Relaxed surfaces of Zr3N2Au2 (R-3m)

Miller indices refer to the conventional cell with roughly a = 3.2 Å, c = 34.8 Å. A slab's termination, or an adsorbate's site, needn't be the most stable one. Unless it was free, the lattice is the bulk crystal's, which may come from another functional.

A (0001) slab (2 Au, 2 N and 3 Zr atoms), relaxed in r2SCAN:
7
Lattice="3.3448 0 0 -1.6724 2.8967 0 0 0 24.167" pbc="T T F"
Au 0 0 7.541
Zr 0 1.931 9.609
N 1.672 0.966 10.738
Zr 0 0 12.083
N 0 1.931 13.429
Zr 1.672 0.966 14.558
Au 0 0 16.626

A (0001) slab with F added as an adsorbate (8 Au, 1 F, 8 N and 12 Zr atoms), relaxed in r2SCAN with the first 16 atoms held:
29
Lattice="6.6895 0 0 -3.3448 5.7933 0 0 0 24.167" pbc="T T F"
Au 0 0 6.291
Au 3.345 0 6.291
Au -1.672 2.897 6.291
Au 1.672 2.897 6.291
Zr 0 1.931 8.359
Zr 3.345 1.931 8.359
Zr -1.672 4.828 8.359
Zr 1.672 4.828 8.359
N 1.672 0.966 9.488
N 5.017 0.966 9.488
N 0 3.862 9.488
N 3.345 3.862 9.488
Zr 0 0 10.833
Zr 3.345 0 10.833
Zr -1.672 2.897 10.833
Zr 1.672 2.897 10.833
N -0.02 1.92 12.18
N 3.364 1.92 12.18
N -1.672 4.828 12.181
N 1.672 4.85 12.18
Zr 1.672 0.978 13.283
Zr 0.01 3.856 13.283
Zr 3.334 3.856 13.283
Zr 5.017 0.966 13.405
Au 1.671 2.896 15.363
Au -1.672 2.994 15.377
Au -3.26 5.745 15.377
Au -0.084 5.745 15.377
F -1.675 4.826 16.943

A (0001) slab with F added as an adsorbate (8 Au, 1 F, 8 N and 12 Zr atoms), relaxed in r2SCAN with the first 16 atoms held:
29
Lattice="6.6895 0 0 -3.3448 5.7933 0 0 0 24.167" pbc="T T F"
Au 0 0 6.291
Au 3.345 0 6.291
Au -1.672 2.897 6.291
Au 1.672 2.897 6.291
Zr 0 1.931 8.359
Zr 3.345 1.931 8.359
Zr -1.672 4.828 8.359
Zr 1.672 4.828 8.359
N 1.672 0.966 9.488
N 5.017 0.966 9.488
N 0 3.862 9.488
N 3.345 3.862 9.488
Zr 0 0 10.833
Zr 3.345 0 10.833
Zr -1.672 2.897 10.833
Zr 1.672 2.897 10.833
N 0.019 1.942 12.182
N 3.326 1.942 12.182
N -1.672 4.828 12.182
N 1.672 4.806 12.182
Zr 5.017 0.966 13.242
Zr 1.672 0.937 13.332
Zr -0.024 3.876 13.332
Zr 3.369 3.877 13.332
Au 3.44 0.056 15.373
Au 6.591 0.057 15.374
Au 5.016 2.786 15.373
Au 1.673 2.896 15.38
F 5.019 0.965 16.981

A (0001) slab with F added as an adsorbate (8 Au, 1 F, 8 N and 12 Zr atoms), relaxed in r2SCAN with the first 16 atoms held:
29
Lattice="6.6895 0 0 -3.3448 5.7933 0 0 0 24.167" pbc="T T F"
Au 0 0 6.291
Au 3.345 0 6.291
Au -1.672 2.897 6.291
Au 1.672 2.897 6.291
Zr 0 1.931 8.359
Zr 3.345 1.931 8.359
Zr -1.672 4.828 8.359
Zr 1.672 4.828 8.359
N 1.672 0.966 9.488
N 5.017 0.966 9.488
N 0 3.862 9.488
N 3.345 3.862 9.488
Zr 0 0 10.833
Zr 3.345 0 10.833
Zr -1.672 2.897 10.833
Zr 1.672 2.897 10.833
N 0 1.926 12.178
N 3.345 1.931 12.181
N -1.676 4.83 12.178
N 1.676 4.83 12.178
Zr 1.654 0.955 13.32
Zr 5.035 0.955 13.32
Zr 0 3.862 13.285
Zr 3.345 3.883 13.32
Au 0 0 15.397
Au -1.657 2.905 15.379
Au 1.657 2.905 15.379
Au 0 5.776 15.379
F 0 0 17.43
